Relaxed surfaces of OBi2K6 (R-3)

Miller indices refer to the conventional cell with roughly a = 9.9 Å, c = 12.1 Å. A slab's termination, or an adsorbate's site, needn't be the most stable one. Unless it was free, the lattice is the bulk crystal's, which may come from another functional.

A (10-11) slab (8 Bi, 24 K and 4 O atoms), relaxed in r2SCAN+rVV10 with the first 12 atoms held:
36
Lattice="6.7311 0 0 0.1114 13.4617 0 0 0 29.0212" pbc="T T F"
Bi 4.138 2.614 13.32
Bi 4.194 9.345 13.32
K 5.355 6.018 13.654
K 5.41 12.749 13.654
K 0.724 2.29 14.511
K 0.78 9.02 14.511
K 2.017 5.616 14.923
K 2.073 12.347 14.923
O 6.564 0.168 15.786
O 6.62 6.899 15.786
K 4.436 1.451 16.649
K 4.491 8.182 16.649
K 5.94 7.822 7.107
K 1.51 5.294 8.25
K 1.333 12.361 8.159
O 6.315 6.637 9.204
O 6.471 13.349 9.641
K 4.193 0.891 10.035
K 4.134 7.568 10.209
K 5.69 4.357 10.303
K 5.743 11.105 10.434
K 0.862 7.789 11.082
K 0.962 1.053 11.323
Bi 2.359 4.408 11.525
Bi 2.382 11.082 11.508
K 5.743 4.876 17.214
K 5.92 11.627 17.219
K 0.998 0.939 18.063
Bi 2.346 4.355 18.123
K 0.926 7.732 18.15
Bi 2.505 10.911 18.148
Bi 4.62 9.577 19.851
Bi 4.047 2.639 20.084
K 3.859 6.203 20.726
K 0.662 3.307 21.042
K 3.665 12.695 20.957

A (11-20) slab (6 Bi, 18 K and 3 O atoms), relaxed in r2SCAN+rVV10 with the first 9 atoms held:
27
Lattice="6.7311 0 0 -0.1114 9.4791 0 0 0 29.3718" pbc="T T F"
K 1.209 5.633 12.559
K 4.547 4.449 13.167
K 0.836 2.34 14.078
Bi 4.25 1.266 14.686
O -0.056 4.74 14.686
Bi 2.37 8.213 14.686
K 5.784 7.139 15.294
K 2.073 5.03 16.205
K 5.41 3.846 16.813
K 1.388 1.268 7.774
K 4.799 8.965 8.264
K 0.869 6.793 9.022
O 0.181 0.043 9.623
Bi 2.597 3.524 10.022
Bi 4.233 6.093 10.048
K 5.949 2.612 10.11
K 2.259 0.189 11.28
K 5.566 8.761 11.927
K 1.053 0.718 17.444
K 4.361 9.29 18.092
Bi 2.386 3.386 19.324
Bi 4.023 5.955 19.35
K 0.671 6.867 19.262
O 6.439 9.436 19.749
K 5.75 2.687 20.35
K 1.82 0.514 21.108
K 5.232 8.211 21.598

A (01-11) slab (10 Bi, 30 K and 5 O atoms), relaxed in r2SCAN+rVV10 with the first 9 atoms held:
45
Lattice="9.5585 0 0 -4.7792 14.2196 0 0 0 25.4056" pbc="T T F"
K -2.653 9.437 12.282
K -3.261 13.031 12.267
K 4.171 4.622 12.387
Bi 4.779 1.137 12.48
O 4.779 10.928 12.703
Bi 0 6.499 12.926
K 0.608 3.014 13.019
K 3.261 8.824 13.138
K 2.653 12.418 13.123
K 2.23 8.041 7.471
K 1.402 11.594 7.537
K -1.93 7.791 7.775
K -0.319 2.841 7.863
O 0.07 9.408 8.059
Bi 4.431 13.542 8.142
Bi 4.787 5.019 8.233
K -2.06 11.369 8.172
K 5.602 1.393 8.532
K 2.138 1.525 9.86
K 1.635 5.237 10.078
Bi 4.784 7.426 10.15
K 4.046 10.868 10.273
O 0.099 3.175 10.406
K 7.539 4.76 10.646
K 0.432 9.284 10.564
Bi 0.024 12.861 10.709
K 8.143 1.11 11.01
K 6.194 6.526 14.396
Bi -0.024 8.995 14.697
K 6.798 2.876 14.759
K -0.432 12.572 14.842
O 4.68 4.461 15
K 5.513 10.988 15.133
Bi -0.005 0.21 15.255
K 3.145 2.399 15.328
K 2.641 6.111 15.545
K -0.823 6.243 16.874
Bi -0.008 2.617 17.172
K 2.06 10.487 17.233
Bi 5.128 8.314 17.263
O -0.07 12.447 17.346
K 5.098 4.795 17.543
K 1.93 14.065 17.63
K -1.402 10.262 17.868
K -2.23 13.815 17.935
